Relaxed surfaces of KNaSmTaO5 (P4/nmm)

Miller indices refer to the conventional cell with roughly a = 5.7 Å, c = 8.3 Å. A slab's termination, or an adsorbate's site, needn't be the most stable one. Unless it was free, the lattice is the bulk crystal's, which may come from another functional.

A (112) slab (6 K, 6 Na, 30 O, 6 Sm and 6 Ta atoms), relaxed in r2SCAN with the first 18 atoms held:
54
Lattice="8.0488 0 0 0 11.5082 0 0 0 23.7848" pbc="T T F"
O 4.024 4.678 9.407
O 0 7.928 9.561
O 4.024 7.718 9.776
O 2.163 11.221 10.179
O 5.886 11.221 10.179
Ta 4.024 0.133 10.589
K 2.012 3.064 10.643
K 6.037 3.064 10.643
Na 0 5.889 10.592
Sm 2.012 8.818 10.643
Sm 6.037 8.818 10.643
Na 0 0.239 10.694
Ta 4.024 5.996 10.696
O 2.163 6.416 11.107
O 5.886 6.416 11.107
O 4.024 9.919 11.509
O 0 9.708 11.724
O 4.024 1.45 11.879
O 0.001 7.626 6.611
O 4.024 10.931 6.862
O 1.661 2.341 7.057
O 6.386 2.34 7.06
O 0 10.826 7.276
Na 4.027 2.98 7.633
Na 4.024 8.86 7.63
Sm 2.175 0.075 7.79
Sm 5.873 0.074 7.79
Ta 0 2.832 7.794
Ta 0 8.935 7.849
K 1.876 6.206 7.852
K 6.174 6.208 7.853
O 1.906 9.209 8.255
O 6.142 9.209 8.254
O 0 4.569 8.434
O 4.024 1.196 8.959
O 0.002 1.845 9.314
O 8.047 4.289 11.976
O 4.025 4.93 12.325
O 0 1.562 12.847
O 1.906 8.428 13.031
O 6.143 8.428 13.031
Ta 0 8.703 13.437
K 1.874 11.43 13.432
K 6.174 11.431 13.433
Ta 0 3.296 13.492
Sm 2.175 6.053 13.494
Sm 5.875 6.052 13.494
Na 4.022 3.149 13.654
Na 4.025 8.776 13.653
O 0 6.812 14.011
O 1.663 3.786 14.227
O 6.387 3.786 14.23
O 4.025 6.704 14.421
O -0.001 10.012 14.675

A (112) slab with OH added as an adsorbate (1 H, 6 K, 6 Na, 31 O, 6 Sm and 6 Ta atoms, net moment 1 μB), relaxed in r2SCAN with the first 17 atoms held:
56
Lattice="8.0488 0 0 0 11.5082 0 0 0 23.7848" pbc="T T F"
O 0.001 7.626 6.611
O 4.024 10.931 6.861
O 1.661 2.341 7.056
O 6.386 2.34 7.06
O 0 10.826 7.276
Na 4.027 2.98 7.632
Na 4.024 8.86 7.629
Sm 2.175 0.075 7.79
Sm 5.873 0.074 7.789
Ta 0 2.832 7.793
Ta 0 8.935 7.848
K 1.876 6.206 7.851
K 6.174 6.208 7.852
O 1.906 9.209 8.254
O 6.142 9.209 8.254
O 4.024 1.196 8.959
O 0.002 1.845 9.313
O 0 4.578 8.409
O 4.024 4.791 9.022
O 0 7.986 9.575
O 4.025 7.74 9.704
O 2.195 11.223 10.174
O 5.854 11.223 10.173
Na 0.001 5.809 10.318
Ta 4.025 5.953 10.444
Sm 2.009 8.841 10.619
Sm 6.04 8.841 10.618
Ta 4.024 0.162 10.68
K 2.012 2.962 10.73
K 6.041 2.961 10.732
Na 8.048 0.189 10.757
O 2.151 6.321 10.877
O 5.899 6.318 10.875
O 4.025 9.921 11.565
O 0 9.674 11.768
O 4.024 1.39 12.062
O 4.024 4.898 12.109
O 0.001 4.589 12.257
O 0.003 1.715 12.409
O 6.171 8.249 12.963
O 1.877 8.252 12.966
Sm 1.892 5.849 13.157
Sm 6.157 5.847 13.155
Ta 8.048 8.646 13.436
Na 4.025 8.554 13.478
Ta 0.002 3.115 13.594
Na 4.025 3.282 13.729
K 1.76 0.131 13.752
K 6.282 0.139 13.768
O 1.751 3.704 14.073
O 6.3 3.699 14.07
O 4.025 6.231 14.071
O -0.001 6.774 14.088
O 8.045 9.913 14.71
O 0.004 1.705 15.096
H 0.007 1.982 16.013

A (112) slab with O added as an adsorbate (6 K, 6 Na, 31 O, 6 Sm and 6 Ta atoms, net moment 2 μB), relaxed in r2SCAN with the first 17 atoms held:
55
Lattice="8.0488 0 0 0 11.5082 0 0 0 23.7848" pbc="T T F"
O 0.001 7.626 6.611
O 4.024 10.931 6.861
O 1.661 2.341 7.056
O 6.386 2.34 7.06
O 0 10.826 7.276
Na 4.027 2.98 7.632
Na 4.024 8.86 7.629
Sm 2.175 0.075 7.79
Sm 5.873 0.074 7.789
Ta 0 2.832 7.793
Ta 0 8.935 7.848
K 1.876 6.206 7.851
K 6.174 6.208 7.852
O 1.906 9.209 8.254
O 6.142 9.209 8.254
O 4.024 1.196 8.959
O 0.002 1.845 9.313
O 8.046 4.579 8.407
O 4.034 4.796 9.019
O 0 7.973 9.566
O 4.014 7.735 9.703
O 2.188 11.215 10.163
O 5.851 11.224 10.182
Na 8.039 5.801 10.312
Ta 4.021 5.949 10.447
Sm 2 8.844 10.615
Sm 6.038 8.829 10.603
Ta 4.012 0.157 10.672
K 6.011 2.96 10.713
Na 0.019 0.2 10.795
K 2.006 2.956 10.797
O 2.146 6.31 10.879
O 5.891 6.338 10.888
O 4.036 9.92 11.561
O 8.028 9.649 11.743
O 4.038 1.385 12.05
O 4.028 4.875 12.095
O 8.024 4.597 12.259
O 7.89 1.609 12.55
O 1.867 8.247 12.954
O 6.165 8.278 12.983
Sm 1.873 5.847 13.145
Sm 6.148 5.864 13.165
Ta 0.002 8.667 13.429
Na 4.001 8.555 13.46
K 6.118 11.448 13.496
Ta 7.981 3.112 13.602
Na 4.042 3.206 13.661
O 1.815 3.599 13.871
O 6.231 3.674 14.049
O 4.003 6.252 13.999
O 8.044 6.787 14.083
K 1.706 0.318 14.238
O 8.031 9.967 14.677
O 0.44 2.366 15.329

A (112) slab with O added as an adsorbate (6 K, 6 Na, 31 O, 6 Sm and 6 Ta atoms), relaxed in r2SCAN with the first 17 atoms held:
55
Lattice="8.0488 0 0 0 11.5082 0 0 0 23.7848" pbc="T T F"
O 0.001 7.626 6.611
O 4.024 10.931 6.861
O 1.661 2.341 7.056
O 6.386 2.34 7.06
O 0 10.826 7.276
Na 4.027 2.98 7.632
Na 4.024 8.86 7.629
Sm 2.175 0.075 7.79
Sm 5.873 0.074 7.789
Ta 0 2.832 7.793
Ta 0 8.935 7.848
K 1.876 6.206 7.851
K 6.174 6.208 7.852
O 1.906 9.209 8.254
O 6.142 9.209 8.254
O 4.024 1.196 8.959
O 0.002 1.845 9.313
O 8.046 4.577 8.408
O 4.014 4.784 9.012
O 8.044 7.964 9.564
O 4.05 7.73 9.689
O 2.196 11.223 10.177
O 5.858 11.216 10.185
Na 0.008 5.847 10.364
K 2.16 3.003 10.54
Ta 4.022 5.933 10.459
K 5.966 3.038 10.632
Sm 2.016 8.799 10.62
Sm 6.033 8.799 10.615
Ta 4.027 0.16 10.67
Na 0.014 0.198 10.778
O 2.187 6.372 10.944
O 5.872 6.304 10.974
O 4.018 9.937 11.582
O 0.002 9.627 11.753
O 0.195 4.294 11.894
O 3.988 4.797 12.041
O 4.03 1.372 12.063
O 0.057 1.448 12.716
O 1.892 8.269 12.984
O 6.134 8.286 12.977
Ta 0.045 3.187 13.343
Sm 2.116 5.857 13.309
Sm 5.875 5.897 13.341
Ta 8.041 8.561 13.406
Na 4.014 8.783 13.523
K 1.885 11.369 13.528
K 6.205 11.402 13.492
Na 4.017 3.226 13.753
O 8.026 6.631 13.89
O 6.398 3.637 13.995
O 1.624 3.63 14.217
O 3.986 6.801 14.254
O 4.009 5.419 14.737
O 8.042 9.835 14.679

A (112) slab with O added as an adsorbate (6 K, 6 Na, 31 O, 6 Sm and 6 Ta atoms), relaxed in r2SCAN with the first 17 atoms held:
55
Lattice="8.0488 0 0 0 11.5082 0 0 0 23.7848" pbc="T T F"
O 0.001 7.626 6.611
O 4.024 10.931 6.861
O 1.661 2.341 7.056
O 6.386 2.34 7.06
O 0 10.826 7.276
Na 4.027 2.98 7.632
Na 4.024 8.86 7.629
Sm 2.175 0.075 7.79
Sm 5.873 0.074 7.789
Ta 0 2.832 7.793
Ta 0 8.935 7.848
K 1.876 6.206 7.851
K 6.174 6.208 7.852
O 1.906 9.209 8.254
O 6.142 9.209 8.254
O 4.024 1.196 8.959
O 0.002 1.845 9.313
O 8.047 4.57 8.433
O 4.034 4.823 8.946
O 8.046 7.957 9.56
O 4.038 7.731 9.699
O 2.183 11.222 10.17
O 5.843 11.218 10.181
Na 0.009 5.816 10.388
Ta 4.032 5.907 10.438
K 2.08 3.015 10.644
K 5.97 2.985 10.628
Sm 2.026 8.816 10.613
Sm 6.022 8.8 10.601
Ta 4.01 0.148 10.67
Na 8.044 0.191 10.772
O 2.189 6.349 10.922
O 5.875 6.325 10.949
O 4.018 9.927 11.579
O 8.042 9.649 11.737
O 4.012 4.686 11.941
O 4.014 1.347 12.077
O 0.159 4.421 12.154
O 7.832 1.567 12.614
O 1.879 8.284 12.957
O 6.146 8.33 12.979
Sm 2.075 5.962 13.22
Sm 5.928 5.949 13.273
Ta 8.041 8.635 13.414
K 6.079 11.306 13.415
Ta 7.973 3.153 13.505
Na 4.13 3.132 13.589
Na 3.999 8.622 13.585
K 1.774 0.14 13.771
O 1.891 3.549 14.042
O 8.035 6.74 13.984
O 6.291 3.686 14.084
O 4.001 6.466 14.103
O 8.037 9.937 14.665
O 1.147 2.705 15.031

A (112) slab with O added as an adsorbate (6 K, 6 Na, 31 O, 6 Sm and 6 Ta atoms, net moment 2 μB), relaxed in r2SCAN with the first 17 atoms held:
55
Lattice="8.0488 0 0 0 11.5082 0 0 0 23.7848" pbc="T T F"
O 0.001 7.626 6.611
O 4.024 10.931 6.861
O 1.661 2.341 7.056
O 6.386 2.34 7.06
O 0 10.826 7.276
Na 4.027 2.98 7.632
Na 4.024 8.86 7.629
Sm 2.175 0.075 7.79
Sm 5.873 0.074 7.789
Ta 0 2.832 7.793
Ta 0 8.935 7.848
K 1.876 6.206 7.851
K 6.174 6.208 7.852
O 1.906 9.209 8.254
O 6.142 9.209 8.254
O 4.024 1.196 8.959
O 0.002 1.845 9.313
O 8.046 4.578 8.41
O 4.036 4.788 9.031
O 0 7.973 9.565
O 4.016 7.735 9.699
O 2.19 11.215 10.163
O 5.852 11.225 10.179
Na 8.041 5.808 10.324
Ta 4.023 5.954 10.45
Sm 2.001 8.844 10.616
Sm 6.039 8.831 10.608
Ta 4.015 0.158 10.672
K 6.014 2.959 10.714
Na 0.014 0.197 10.783
K 2.006 2.963 10.788
O 2.147 6.312 10.881
O 5.894 6.339 10.892
O 4.034 9.92 11.565
O 8.031 9.65 11.74
O 4.033 1.386 12.049
O 4.03 4.915 12.119
O 8.03 4.62 12.272
O 7.892 1.636 12.509
O 1.87 8.248 12.952
O 6.163 8.276 12.98
Sm 1.887 5.856 13.152
Sm 6.14 5.869 13.174
Ta 0 8.665 13.431
Na 4.003 8.568 13.485
K 6.133 11.472 13.505
Ta 7.987 3.116 13.593
Na 4.042 3.23 13.687
O 1.817 3.606 13.871
K 1.729 0.302 14.113
O 6.238 3.672 14.051
O 4.006 6.258 14.086
O 8.045 6.798 14.091
O 8.034 9.972 14.672
O 0.457 2.305 15.29

A (112) slab with O2H added as an adsorbate (1 H, 6 K, 6 Na, 32 O, 6 Sm and 6 Ta atoms, net moment 1 μB), relaxed in r2SCAN with the first 17 atoms held:
57
Lattice="8.0488 0 0 0 11.5082 0 0 0 23.7848" pbc="T T F"
O 0.001 7.626 6.611
O 4.024 10.931 6.861
O 1.661 2.341 7.056
O 6.386 2.34 7.06
O 0 10.826 7.276
Na 4.027 2.98 7.632
Na 4.024 8.86 7.629
Sm 2.175 0.075 7.79
Sm 5.873 0.074 7.789
Ta 0 2.832 7.793
Ta 0 8.935 7.848
K 1.876 6.206 7.851
K 6.174 6.208 7.852
O 1.906 9.209 8.254
O 6.142 9.209 8.254
O 4.024 1.196 8.959
O 0.002 1.845 9.313
O 0.001 4.578 8.41
O 4.009 4.796 9.033
O 8.048 7.98 9.574
O 4.026 7.736 9.722
O 2.198 11.221 10.185
O 5.864 11.21 10.165
Na 0.003 5.799 10.333
Ta 4.018 5.944 10.467
Sm 2.008 8.821 10.618
Sm 6.041 8.83 10.624
Ta 4.04 0.162 10.66
Na 8.041 0.193 10.748
K 2.011 2.967 10.76
K 6.058 2.982 10.791
O 2.147 6.334 10.904
O 5.895 6.303 10.893
O 4.023 9.933 11.582
O 0.003 9.671 11.763
O 4.048 1.387 12.037
O 4.006 4.876 12.118
O 0.015 4.585 12.284
O 0.093 1.69 12.441
O 1.864 8.282 12.988
O 6.173 8.26 12.961
Sm 1.872 5.847 13.189
Sm 6.169 5.827 13.17
K 1.946 11.457 13.335
Na 4.029 8.537 13.505
Ta 8.033 8.675 13.452
Ta 0.014 3.084 13.64
K 6.205 0.19 13.683
Na 4 3.3 13.843
O 6.277 3.663 14.006
O 1.733 3.703 14.131
O 4.026 6.22 14.056
O 8.038 6.808 14.101
O 8.019 9.992 14.695
O 7.673 1.866 15.251
H 0.38 0.117 15.504
O 0.796 1.007 15.485

A (112) slab (6 K, 6 Na, 30 O, 6 Sm and 6 Ta atoms), relaxed in r2SCAN with the first 17 atoms held:
54
Lattice="8.0488 0 0 0 11.5082 0 0 0 23.7848" pbc="T T F"
O 0.001 7.626 6.611
O 4.024 10.931 6.861
O 1.661 2.341 7.056
O 6.386 2.34 7.06
O 0 10.826 7.276
Na 4.027 2.98 7.632
Na 4.024 8.86 7.629
Sm 2.175 0.075 7.79
Sm 5.873 0.074 7.789
Ta 0 2.832 7.793
Ta 0 8.935 7.848
K 1.876 6.206 7.851
K 6.174 6.208 7.852
O 1.906 9.209 8.254
O 6.142 9.209 8.254
O 4.024 1.196 8.959
O 0.002 1.845 9.313
O 0 4.576 8.407
O 4.025 4.813 8.959
O 0 7.97 9.567
O 4.024 7.737 9.697
O 2.192 11.22 10.186
O 5.855 11.22 10.185
Na -0.001 5.841 10.359
Ta 4.024 5.921 10.434
K 2.118 3.017 10.569
K 5.931 3.014 10.566
Sm 2.021 8.805 10.616
Sm 6.028 8.805 10.616
Ta 4.024 0.152 10.677
Na 8.047 0.219 10.81
O 2.182 6.335 10.928
O 5.866 6.336 10.93
O 4.025 9.94 11.604
O -0.001 9.639 11.76
O 8.046 4.237 11.866
O 4.024 4.722 11.971
O 4.023 1.365 12.069
O 8.046 1.46 12.804
O 1.902 8.283 12.971
O 6.147 8.283 12.973
Sm 2.147 5.902 13.26
Sm 5.902 5.901 13.262
Ta 8.048 3.215 13.378
Ta 0 8.563 13.409
K 1.875 11.335 13.503
K 6.172 11.333 13.508
Na 4.025 3.14 13.633
Na 4.024 8.595 13.621
O 0.001 6.643 13.884
O 1.663 3.691 14.109
O 6.386 3.692 14.115
O 4.024 6.446 14.188
O 0.001 9.824 14.698
